Relaxed structures: Zr3Rh on amorphous Al2O3

The learned potential PET-MAD made the oxide and the electrode by melting and quenching. DFT then relaxed the atoms toward forces of 0.1 eV/Å.

A periodic stack of oxide and electrode (Al58O87Rh15Zr43), relaxed in r2SCAN:
203
Lattice="10.5 0 0 0 10.5 0 0 0 27.5218" pbc="T T T"
Al 2.851 8.958 0.117
O 8.716 2.137 0.152
Al 2.31 5.986 0.168
O 0.611 6.386 0.347
O 4.26 9.913 0.25
O 8.675 8.088 0.406
Al 1.407 2.709 0.457
O 8.852 5.532 0.562
O 6.234 6.46 0.559
Al 8.375 9.914 0.563
O 3.177 2.21 0.724
Al 4.51 1.019 0.763
O 0.902 1.037 1.14
O 10.423 3.585 1.185
Al 4.995 5.463 1.387
Al 7.346 7.501 1.442
O 1.873 8.712 1.477
Al 10.287 5.326 1.729
O 3.378 6.046 1.676
O 7.022 9.189 1.78
O 9.086 0.355 1.911
Al 9.167 2.18 1.927
O 5.541 1.037 2.214
O 7.707 3.059 2.566
Al 0.273 0.364 2.737
O 5.591 4.572 2.75
O 1.022 5.746 2.941
O 7.12 6.642 2.962
Al 6.359 10.131 3.061
Al 7.47 4.81 3.157
Al 1.736 8.877 3.162
Al 6.3 2.229 3.342
O 9.236 5.168 3.281
Al 2.688 6.059 3.29
O 10.336 1.981 3.385
O 10.473 9.194 3.5
O 2.01 0.115 3.553
O 2.616 7.646 4.048
O 7.129 0.82 4.158
O 5.636 8.965 4.2
O 3.23 4.811 4.36
Al 0.007 5.647 4.438
Al 6.553 7.384 4.467
O 5.131 2.675 4.555
Al 5.032 4.513 4.657
O 6.986 4.41 4.808
Al 0.107 2.554 5.024
O 5.332 6.298 5.225
O 8.079 7.922 5.158
Al 9.957 8.734 5.175
Al 2.219 0.308 5.313
O 0.72 4.234 5.307
O 0.286 7.12 5.331
O 3.968 0.582 5.744
O 8.999 2.347 5.686
Al 7.824 0.82 5.838
Al 2.16 7.772 5.846
Al 4.996 9.633 5.801
O 1.361 9.348 5.869
O 1.216 1.583 5.967
Al 7.846 3.626 6.068
Al 2.458 4.513 6.06
O 9.05 10.016 6.12
Al 4.874 2.146 6.332
O 3.919 8.375 6.331
O 4.191 3.893 6.433
O 6.565 10.04 6.537
O 2.61 6.22 6.61
O 6.786 2.263 6.665
Al 7.763 8.698 6.758
Al 4.663 6.817 6.889
O 8.514 4.918 7.023
O 6.436 7.404 7.441
O 8.891 7.743 7.733
Al 7.783 6.249 8.114
Zr 0.679 1.268 8.192
Zr 10.016 4.463 8.54
Zr 4.322 4.009 8.625
Zr 7.017 2.708 8.902
Zr 2.455 6.16 8.955
Rh 1.929 3.178 9.288
Zr 10.104 7.546 9.36
Zr 5.421 7.262 9.63
Rh 9.338 2.264 9.926
Zr 2.7 8.908 9.859
Zr 4.5 1.308 10.012
Rh 10.492 9.999 10.104
Zr 7.328 10.236 10.416
Rh 5.623 4.897 10.768
Zr 8.223 5.354 10.944
Zr 1.858 0.941 11.264
Zr 0.6 4.265 11.307
Rh 4.999 9.536 11.364
Rh 8.702 8.356 11.739
Zr 6.738 2.358 11.913
Zr 3.407 6.543 11.909
Zr 3.463 3.634 11.954
Zr 9.48 0.608 12.332
Zr 0.749 8.015 12.262
Zr 6.388 7.502 12.709
Rh 9.223 6.094 13.432
Zr 4.143 1.409 13.527
Zr 6.015 4.429 13.573
Zr 3.634 9.004 13.634
Zr 6.756 10.491 13.736
Zr 1.189 2.264 13.868
Zr 8.97 3.575 13.865
Zr 1.322 5.312 14.082
Rh 1.087 10.085 14.148
Zr 8.961 8.504 14.564
Zr 4.225 6.248 15.155
Rh 6.19 8.353 15.249
Zr 9.247 0.94 15.362
Zr 1.428 7.772 15.567
Zr 7.548 5.787 15.727
Zr 3.47 3.333 15.915
Rh 4.896 0.297 15.998
Zr 6.618 2.65 16.098
Zr 2.265 0.62 16.364
Rh 10.256 5.667 16.419
Zr 0.011 3.122 16.759
Rh 10.434 9.519 16.818
Zr 4.234 8.52 17.041
Zr 7.306 9.978 17.212
Zr 2.074 5.634 17.732
Rh 6.777 7.219 17.653
Zr 5.178 4.896 17.87
Rh 2.281 2.779 18.103
Zr 9.377 7.456 18.053
Rh 8.098 1.619 18.461
Zr 4.857 1.786 18.532
Zr 8.081 4.148 18.556
Zr 10.466 0.699 18.712
O 2.072 6.271 19.805
Al 6.63 6.269 19.873
O 4.989 5.481 19.981
O 9.762 7.512 20.168
O 4.918 2.397 20.405
O 7.849 5.093 20.567
Al 7.846 0.769 20.767
Al 3.499 5.811 20.806
Al 0.697 6.716 20.853
O 6.826 7.706 20.894
Al 8.514 8.166 21.309
O 0.073 5.169 21.597
O 8.517 9.861 21.57
Al 5.597 2.728 21.936
O 3.977 7.167 21.855
Al 8.842 5.14 22.016
Al 5.476 8.094 21.973
O 5.048 9.73 22.109
O 7.146 1.79 22.166
O 2.688 5.077 22.23
O 1.204 7.577 22.307
O 8.919 6.969 22.705
O 5.781 4.226 22.788
Al 1.129 4.696 22.946
O 4.439 1.898 23.155
O 8.855 3.849 23.166
Al 2.709 6.803 23.19
Al 4.242 0.059 23.302
O 6.245 7.245 23.323
Al 8.045 2.385 23.588
O 1.24 3.084 23.709
Al 5.613 5.615 23.746
O 2.51 0.464 23.781
Al 10.399 7.311 23.78
Al 2.764 2.24 23.895
O 1.13 6.027 24.152
O 3.067 8.373 24.263
O 0.136 9.121 24.253
O 9.392 1.365 24.369
O 4.033 6.056 24.415
Al 1.817 9.555 24.61
Al 7.423 7.436 24.686
O 7.719 9.282 24.734
O 5.058 0.145 24.892
Al 9.268 10.114 24.906
Al 5.176 1.917 25.046
O 6.908 2.207 24.97
Al 0.005 2.695 25.014
O 6.756 5.751 25.15
O 3.658 2.846 25.279
O 9.193 7.105 25.329
Al 4.142 7.486 25.418
O 9.827 4.026 25.809
O 5.753 8.079 25.796
Al 6.282 9.73 25.767
O 0.99 1.923 26.295
O 1.845 9.769 26.37
Al 6.379 5.267 26.749
O 9.63 10.162 26.662
Al 7.14 2.045 26.833
O 3.137 7.34 26.86
O 7.088 0.179 27.013
O 5.295 2.029 26.959
Al 3.752 3.343 26.983
Al 9.593 6.845 27.041
Al 0.654 0.364 27.079
O 7.227 3.837 27.06
Al 9.002 3.886 27.288
O 2.21 4.258 27.32
O 4.759 4.736 27.284

A periodic stack of oxide and electrode (Al58O87Rh15Zr43), relaxed in r2SCAN:
203
Lattice="10.5 0 0 0 10.5 0 0 0 27.0425" pbc="T T T"
O 6.716 2.321 0.088
Al 7.881 1.042 0.417
O 2.085 1.521 0.48
O 6.578 7.353 0.473
O 1.972 9.595 0.502
Al 1.777 7.791 0.768
Al 10.126 9.851 0.947
O 4.767 3.424 1.047
Al 6.582 3.953 1.036
O 3.731 7.658 0.995
O 10.45 3.07 1.077
Al 1.07 4.574 1.226
O 0.064 8.188 1.569
O 8.525 0.158 1.824
O 1.654 6.334 1.845
Al 2.188 0.364 1.86
O 9.987 5.195 2.035
O 6.296 5.379 2.226
O 0.497 0.242 2.339
Al 9.321 3.592 2.303
Al 6.848 7.036 2.257
O 7.584 3.366 2.362
Al 3.747 3.155 2.459
O 2.263 4.061 2.473
Al 10.232 6.828 2.659
Al 3.962 7.93 2.722
O 3.302 1.483 2.929
O 3.21 9.501 3.026
O 8.415 7.154 3.118
O 5.715 8.191 3.065
Al 9.546 0.691 3.227
Al 2.138 5.506 3.515
O 9.597 2.44 3.64
Al 6.586 4.36 3.799
O 3.599 6.519 3.82
O 4.729 3.782 3.856
Al 3.748 0.288 4.143
O 0.756 6.447 4.166
O 5.516 0.207 4.638
O 8.522 4.861 4.574
O 9.142 10.311 4.603
Al 5.949 8.985 4.677
O 6.333 5.967 4.797
Al 8.072 6.622 4.873
O 6.978 2.88 4.95
Al 8.723 3.178 5.016
O 2.142 4.082 5.02
Al 4.696 6.431 5.267
Al 3.841 3.721 5.422
O 7.327 8.362 5.468
O 4.603 8.2 5.595
O 2.922 0.052 5.671
Al 6.117 1.578 5.753
O 9.485 7.415 5.791
Al 8.911 9.122 5.788
Al 0.611 6.766 5.9
O 4.46 2.213 6.128
O 9.801 2.638 6.304
Al 0.936 3.556 6.274
O 4.227 5.155 6.397
O 1.854 7.838 6.593
Al 3.257 9.017 6.582
O 0.498 5.217 6.79
O 7.279 1.121 6.996
Al 3.286 1.177 7.149
O 1.929 2.392 7.173
O 9.414 9.953 7.239
Al 9.103 1.276 7.455
Zr 4.116 5.317 8.616
Zr 5.556 7.946 8.633
Zr 2.183 7.749 8.816
Rh 3.988 10.038 8.827
Zr 0.501 5.301 8.909
Zr 6.627 0.494 9.054
Zr 1.255 2.52 9.217
Zr 9.702 9.397 9.251
Rh 9.496 1.191 9.942
Zr 7.967 3.504 9.937
Rh 6.224 5.791 10.182
Zr 4.786 2.323 10.284
Rh 6.954 8.784 10.641
Zr 2.014 10.473 10.61
Zr 8.602 6.743 10.808
Zr 2.458 4.48 11.152
Zr 3.87 7.566 11.19
Rh 10.301 4.813 11.413
Zr 0.939 7.451 11.866
Zr 5.103 10.178 11.935
Zr 7.366 1.413 12.018
Zr 5.08 4.638 12.271
Zr 0.068 1.97 12.41
Zr 9.195 9.425 12.463
Zr 8.181 4.212 12.825
Zr 3.309 2.002 12.977
Rh 2.195 9.795 13.027
Zr 6.379 7.33 13.055
Zr 1.142 4.368 13.9
Zr 3.213 6.848 14.067
Zr 9.254 6.773 14.093
Rh 9.04 0.948 14.519
Rh 6.249 4.809 14.608
Zr 6.151 2.056 14.796
Zr 4.145 9.729 14.876
Zr 0.696 9.051 14.978
Zr 7.565 9.41 15.204
Zr 1.443 1.647 15.331
Zr 9.13 3.323 15.562
Zr 3.832 4.244 15.59
Rh 8.216 5.714 16.313
Zr 5.677 6.801 16.27
Zr 1.006 6.058 16.38
Rh 3.19 7.563 16.74
Rh 2.462 10.271 17.004
Rh 1.456 3.648 17.097
Rh 9.979 10.047 17.122
Rh 5.503 9.86 17.239
Zr 4.356 1.716 17.387
Zr 7.769 1.049 17.531
Zr 6.421 3.942 17.526
Zr 8.879 7.68 17.783
Zr 0.751 1.528 18.417
Zr 9.578 4.338 18.402
Zr 3.516 5.355 18.484
Zr 1.373 8.448 18.556
Zr 5.831 7.996 18.963
Al 3.607 10.149 19.208
Rh 0.125 6.388 19.308
O 7.696 0.61 19.682
O 4.267 1.339 19.725
O 7.798 8.2 19.75
Al 5.914 0.555 20.012
O 4.633 4.072 20.051
Al 8.726 2.163 20.18
O 2.22 9.541 20.194
O 10.047 0.821 20.316
O 10.048 3.458 20.291
Al 8.861 9.783 20.252
O 4.876 9.41 20.446
O 1.849 1.773 20.488
Al 3.514 2.705 20.645
O 4.767 6.773 20.572
Al 8.448 6.6 20.664
Al 0.944 10.434 21.024
Al 0.966 3.139 21.209
Al 5.429 5.217 21.159
O 10.287 8.973 21.177
O 7.213 5.178 21.318
O 2.387 4.152 21.387
Al 4.388 8.144 21.616
O 6.132 1.11 21.664
O 8.289 2.493 21.944
O 8.209 9.992 21.954
O 8.249 7.293 22.318
O 3.915 2.521 22.462
Al 8.095 4.162 22.534
O 3.029 8.232 22.744
Al 9.272 8.725 22.711
O 1.232 0.034 22.764
Al 7.728 0.979 22.784
O 0.668 2.717 22.91
O 4.791 5.085 22.871
Al 5.119 1.379 23.033
Al 3.28 4.132 22.951
O 5.471 8.114 23
O 9.515 4.817 23.405
Al 1.664 9.003 23.521
Al 7.044 7.678 23.579
Al 0.416 1.212 23.784
O 0.163 8.16 23.821
O 4.52 10.48 23.8
O 9.253 0.704 24.004
Al 0.453 4.06 24.029
O 6.553 1.242 24.144
O 7.223 4.154 24.089
O 2.081 4.812 24.118
Al 4.132 8.828 24.138
O 8.156 8.829 24.293
Al 5.606 4.959 24.538
O 6.602 6.51 24.841
O 2.561 9.36 24.981
O 4.729 3.571 25.177
Al 8.645 4.491 25.197
Al 5.715 0.049 25.331
O 1.321 1.308 25.252
O 10.083 3.419 25.444
Al 8.779 10.143 25.394
Al 10.381 7.574 25.496
O 5.137 8.812 25.614
O 4.188 6.167 25.699
O 9.182 6.289 25.708
Al 2.519 5.549 25.75
Al 2.555 0.29 26.183
O 1.445 7.007 26.167
O 4.372 0.883 26.264
Al 7.551 6.499 26.337
O 9.832 9.024 26.335
O 7.244 10.377 26.292
Al 4.96 2.524 26.551
Al 0.516 2.211 26.681
O 1.824 4.336 26.733
O 7.473 4.774 26.709
Al 4.889 7.477 26.713
O 9.588 0.93 26.758

A periodic stack of oxide and electrode (Al58O87Rh15Zr43), relaxed in r2SCAN:
203
Lattice="10.5 0 0 0 10.5 0 0 0 27.522" pbc="T T T"
O 9.088 8.581 0.072
O 6.742 0.426 0.227
O 1.274 0.93 0.238
O 8.914 2.123 0.408
O 6.438 7.681 0.383
Al 7.333 9.187 0.396
Al 7.176 6.157 0.708
Al 10.122 7.362 0.83
Al 10.444 1.651 1.083
Al 4.095 6.363 1.182
Al 2.761 1.618 1.291
O 5.647 5.305 1.339
Al 2.508 8.915 1.488
Al 7.735 1.133 1.695
O 8.737 6.517 1.667
O 1.081 7.779 1.803
O 6.712 2.522 2.041
O 3.845 2.954 1.952
O 2.824 5.489 2.093
O 7.543 9.8 2.124
O 3.868 7.941 2.186
O 2.818 0.053 2.282
O 1.214 2.335 2.257
Al 5.51 3.704 2.319
O 9.511 1.005 2.457
Al 1.674 6.437 3.143
Al 3.089 3.897 3.242
Al 8.799 6.282 3.384
Al 0.177 1.607 3.591
O 4.765 4.4 3.835
O 10.498 5.937 3.781
Al 7.398 9.343 3.802
Al 2.798 0.526 4.016
O 7.913 4.989 4.048
Al 4.086 8.222 4.04
O 8.518 7.891 4.111
O 2.081 4.864 4.292
O 2.204 7.737 4.265
O 5.93 8.405 4.258
O 3.114 2.231 4.354
O 1.074 0.404 4.553
O 10.256 2.928 4.596
O 7.691 0.318 4.684
Al 0.484 4.541 4.824
O 3.819 9.885 4.852
O 4.281 6.938 5.329
Al 4.667 5.22 5.406
O 5.775 2.374 5.641
Al 4.096 2.505 5.819
Al 7.764 4.802 5.764
Al 8.982 7.684 5.795
Al 7.242 1.525 5.873
Al 5.922 7.552 5.876
O 10.49 8.541 5.927
Al 1.678 7.787 5.963
O 6.244 5.694 6.117
Al 0.63 10.208 6.166
O 8.257 3.103 6.301
Al 9.986 2.697 6.4
O 3.639 4.155 6.418
O 8.941 6.026 6.447
O 0.638 4.046 6.551
O 7.5 8.191 6.609
O 2.13 9.367 6.717
Al 3.786 10.015 6.755
O 10.246 1.028 6.926
O 3.572 1.275 6.983
O 1.792 6.45 7.076
O 5.15 8.847 7.06
O 7.447 0.534 7.351
Al 2.131 4.646 7.438
Al 6.792 9.45 7.75
Zr 8.495 6.819 8.626
Zr 9.093 0.389 8.825
Zr 3.538 2.006 9.038
Zr 1.195 6.816 9.165
Zr 4.777 8.137 9.424
Rh 2.101 4.167 9.869
Zr 6.502 3.399 10.03
Zr 9.933 4.376 10.013
Rh 7.398 8.696 9.958
Zr 2.277 9.926 10.08
Rh 10.359 8.88 10.173
Zr 5.928 0.393 10.59
Rh 8.556 2.002 10.681
Rh 7.197 5.765 10.671
Zr 4.253 5.281 10.969
Zr 0.833 1.804 11.09
Zr 2.717 7.485 11.538
Zr 8.619 10.029 11.933
Zr 4.144 2.531 12.028
Zr 9.378 6.763 11.968
Zr 6.074 7.721 12.279
Zr 1.454 4.772 12.575
Zr 3.886 10.155 12.598
Rh 6.756 1.643 12.905
Zr 9.267 3.537 12.925
Zr 0.915 9.222 12.938
Zr 6.408 4.639 13.196
Zr 1.718 1.679 13.788
Rh 8.562 8.266 13.944
Rh 3.781 4.066 14.04
Zr 3.8 6.614 14.186
Zr 9.331 0.946 14.387
Zr 6.408 9.896 14.547
Zr 0.568 7.001 15.076
Rh 6.425 7.053 15.239
Zr 4.346 1.727 15.385
Zr 7.191 2.608 15.401
Zr 8.535 5.386 15.434
Zr 3.132 9.308 15.366
Rh 0.089 9.543 15.534
Rh 10.117 3.042 15.937
Zr 1.932 4.236 16.028
Zr 5.21 4.736 16.402
Zr 1.402 1.055 16.547
Zr 8.442 8.278 16.834
Rh 2.579 6.931 17.011
Rh 6.074 10.44 17.126
Zr 5.135 7.788 17.288
Zr 8.816 0.913 17.424
Rh 8.293 3.5 17.997
Zr 0.873 8.829 18.014
Rh 3.369 2.782 18.071
Zr 10.288 5.826 18.121
Zr 3.629 0.001 18.241
Zr 5.953 2.211 18.259
Zr 7.192 5.782 18.461
Zr 0.792 2.744 18.926
Zr 3.242 5.427 18.859
Al 9.083 9.976 20.011
O 10.092 6.204 20.232
O 0.423 9.092 20.178
O 2.968 9.857 20.273
O 10.197 0.978 20.366
Al 8.692 2.226 20.366
Al 3.677 2.399 20.457
O 7.354 6.139 20.533
O 3.598 6.558 20.685
Al 1.332 0.123 20.844
O 7.8 0.593 20.807
O 5.37 1.627 20.873
O 10.084 3.536 20.925
Al 8.808 4.965 20.946
Al 3.864 8.393 20.857
O 5.692 8.875 20.886
O 1.933 2.04 20.951
Al 10.238 7.742 21.089
O 7.633 3.521 21.238
Al 7.058 7.731 21.232
O 8.64 8.548 21.19
Al 6.204 0.09 21.381
O 4.369 3.878 21.378
Al 5.999 3.141 21.71
Al 1.005 3.225 21.911
Al 3.496 5.306 22.01
O 1.721 4.861 22.226
O 9.177 5.713 22.643
O 0.736 7.559 22.587
O 3.579 8.319 22.638
O 1.34 10.222 22.593
O 3.492 1.481 23.038
O 6.655 7.4 22.99
Al 0.456 5.889 23.067
O 5.967 10.436 23.137
O 6.18 2.664 23.372
O 4.336 5.749 23.43
O 0.798 2.547 23.48
Al 4.853 7.369 23.532
Al 1.969 8.674 23.494
Al 2.003 0.96 23.728
Al 7.883 6.33 23.793
Al 4.976 1.428 23.87
O 7.06 5.071 24.574
O 0.542 5.28 24.703
Al 6.065 3.72 24.805
Al 6.108 9.653 24.764
O 2.52 9.886 24.783
O 2.201 7.36 24.928
O 4.921 8.304 25.047
O 4.456 3.078 25.065
Al 0.751 3.375 25.074
O 8.96 7.022 25.072
O 5.294 0.57 25.41
O 1.803 1.71 25.45
O 0.047 9.71 25.611
O 7.534 9.336 25.664
O 9.671 3.652 25.842
Al 9.156 8.729 25.797
Al 9.562 5.528 25.974
Al 3.362 8.234 25.979
Al 3.149 2.733 26.091
Al 1.87 5.97 26.091
O 2.08 4.13 26.195
Al 1.514 10.415 26.247
O 6.689 2.849 26.3
Al 5.657 1.458 26.869
Al 8.271 3.34 26.876
O 8.14 5.109 27.145
O 0.299 6.3 27.06
O 3.36 6.671 27.071
O 2.619 9.251 27.268
O 3.892 1.726 27.352

A periodic stack of oxide and electrode (Al58O87Rh15Zr43), relaxed in r2SCAN:
203
Lattice="10.5 0 0 0 10.5 0 0 0 27.0023" pbc="T T T"
O 7.926 3.135 0.132
O 8.146 0.461 0.395
Al 7.657 7.018 0.448
Al 4.893 5.071 0.5
O 5.916 6.461 0.664
O 3.75 8.304 0.743
O 5.289 3.333 0.79
O 3.191 5.23 1.007
O 4.446 0.676 1.217
Al 2.082 7.56 1.324
O 6.999 8.667 1.341
Al 0.59 2.143 1.547
O 0.691 6.267 1.481
Al 2.802 10.3 1.535
Al 6.891 3.171 1.604
Al 5.344 7.907 1.778
O 1.466 3.522 2.047
Al 8.486 0.731 2.057
O 8.523 6.878 2.064
O 1.891 1.131 2.224
O 1.612 9.078 2.236
O 6.896 1.514 2.43
Al 2.116 5.124 2.549
O 9.712 1.888 2.633
O 9.31 9.796 2.561
O 6.89 4.436 2.733
Al 5.338 0.64 2.825
Al 8.22 8.462 2.753
Al 9.985 6.293 2.859
O 2.766 6.843 2.94
O 4.966 9.375 2.858
Al 2.534 2.489 3.287
O 5.734 7.05 3.383
O 3.276 4.12 3.56
O 4.072 1.583 3.688
Al 0.483 9.18 3.738
O 0.597 5.294 3.791
O 9.9 7.759 3.88
Al 6.657 5.577 4.009
Al 10.204 1.593 4.348
Al 5.736 8.735 4.345
O 7.518 8.662 4.407
O 1.333 2.234 4.628
Al 2.991 7.405 4.627
O 5.995 0.263 4.694
O 8.122 6.047 4.86
O 10.35 10.416 4.876
O 1.593 8.407 5.055
O 8.748 2.15 5.2
Al 3.9 4.448 5.153
O 5.605 4.84 5.35
Al 8.712 7.608 5.278
Al 4.562 1.421 5.375
O 4.359 8.321 5.371
Al 0.998 5.324 5.466
O 2.779 5.793 5.514
Al 7.261 1.192 5.644
O 3.437 2.919 5.986
O 5.951 2.273 6.173
O 0.403 3.901 6.351
O 3.759 0.396 6.547
Al 1.649 2.51 6.462
O 9.531 8.477 6.577
O 0.447 6.405 6.684
Al 9.849 10.287 6.742
Al 9.395 2.833 6.832
Al 0.984 8.105 6.805
O 8.091 0.314 6.897
O 0.188 1.464 6.929
Al 6.215 3.982 6.909
Al 4.097 9.155 7.01
O 7.972 3.827 7.14
O 2.722 7.982 7.491
Zr 4.011 2.005 8.167
Zr 0.28 5.065 8.366
Zr 3.385 6.115 8.676
Zr 7.873 0.399 9.047
Rh 5.208 4.143 9.202
Zr 0.342 1.501 9.315
Zr 8.069 3.505 9.317
Zr 9.703 8.317 9.265
Rh 2.19 3.683 9.382
Zr 2.145 8.981 9.48
Zr 5.282 9.405 9.585
Rh 8.994 5.812 10.185
Zr 6.402 6.3 10.17
Rh 2.89 0.911 10.286
Rh 1.349 6.529 10.553
Zr 5.709 1.975 10.829
Rh 4.198 7.401 10.915
Zr 0.14 4.051 11.374
Zr 7.561 8.923 11.483
Zr 3.682 4.508 11.57
Zr 0.258 9.584 11.835
Zr 8.739 1.53 12.012
Zr 3.873 10.022 12.172
Zr 1.639 1.919 12.486
Zr 7.16 4.224 12.453
Zr 9.645 6.683 12.595
Rh 6.395 0.36 13.004
Zr 2.328 7.498 12.954
Zr 5.456 6.646 13.44
Zr 4.852 2.434 13.794
Zr 1.647 4.871 13.978
Rh 2.292 9.979 14.263
Zr 7.821 8.594 14.478
Zr 10.316 0.18 14.618
Zr 9.812 3.451 14.554
Zr 4.801 9.876 15.129
Zr 7.541 1.258 15.219
Rh 8.721 6.121 15.256
Zr 0.31 7.572 15.324
Zr 2.347 2.063 15.706
Zr 6.926 4.256 15.703
Zr 3.943 4.887 15.734
Zr 5.928 7.067 16.498
Rh 5.26 2.152 16.63
Zr 2.887 7.94 16.687
Rh 1.557 10.097 16.97
Zr 0.999 4.836 17.131
Rh 9.007 3.637 17.201
Zr 8.855 9.429 17.161
Rh 6.189 9.825 17.357
Zr 0.011 1.562 17.724
Rh 2.926 3.251 17.904
Zr 8.454 6.194 17.967
Zr 3.82 0.481 18.2
Rh 3.575 6.001 18.248
Zr 7.496 1.621 18.337
Zr 5.443 4.207 18.517
Zr 5.233 7.901 19.135
Al 1.295 10.069 19.482
O 0.317 1.038 19.917
O 9.175 6.329 19.891
Al 9.527 8.161 19.852
O 2.94 0.304 20.105
O 8.062 1.841 20.396
O 0.734 8.641 20.484
O 5.427 3.295 20.607
Al 9.759 1.91 20.977
O 8.463 8.877 21.012
Al 9.482 5.048 21.082
O 0.011 3.556 21.174
O 5.622 7.811 21.195
Al 6.954 2.817 21.351
Al 2.87 1.286 21.547
O 2.807 3.018 21.544
O 7.838 4.285 21.524
O 0.831 6.022 21.464
Al 1.691 4.437 21.748
Al 1.515 7.636 21.705
Al 4.377 4.055 21.855
O 3.314 5.487 21.85
Al 7.145 8.417 21.954
O 3.179 8.186 22.087
Al 4.506 6.837 22.316
O 1.76 0.182 22.508
O 5.653 5.337 22.476
O 9.489 1.034 22.626
O 9.187 5.785 22.645
O 4.157 0.682 22.74
O 6.724 1.855 22.862
Al 7.462 5.481 22.9
Al 3.212 9.685 23.03
O 7.31 7.222 23.224
O 6.811 9.598 23.261
Al 7.843 0.55 23.357
Al 0.17 6.053 23.431
O 1.22 4.569 23.475
O 0.901 7.685 23.49
Al 0.461 0.715 23.57
O 4.599 3.446 23.55
Al 5.149 1.796 23.779
O 4.938 6.977 24.165
Al 5.212 5.048 24.326
O 1.138 2.072 24.507
Al 6.431 8.073 24.529
O 7.02 4.874 24.645
O 3.048 9.047 24.664
Al 0.414 3.737 24.791
O 9.995 5.594 24.998
Al 1.322 8.551 25.007
O 0.596 10.165 24.983
O 8.117 0.509 25.081
O 9.275 3.099 25.075
O 5.152 1.412 25.453
Al 8.37 4.486 25.763
O 4.258 4.801 25.833
O 5.642 9.278 25.792
O 7.74 8.061 25.914
Al 1.505 1.113 25.999
Al 3.938 9.293 26.19
Al 8.797 1.753 26.251
O 1.077 4.453 26.334
Al 7.329 9.775 26.371
O 1.224 7.524 26.461
O 2.811 2.421 26.624
Al 2.732 4.182 26.619
Al 0.121 6.006 26.662
O 2.538 10.336 26.762
Al 4.498 1.93 26.947
O 0.065 1.607 26.978
O 8.79 5.701 26.999
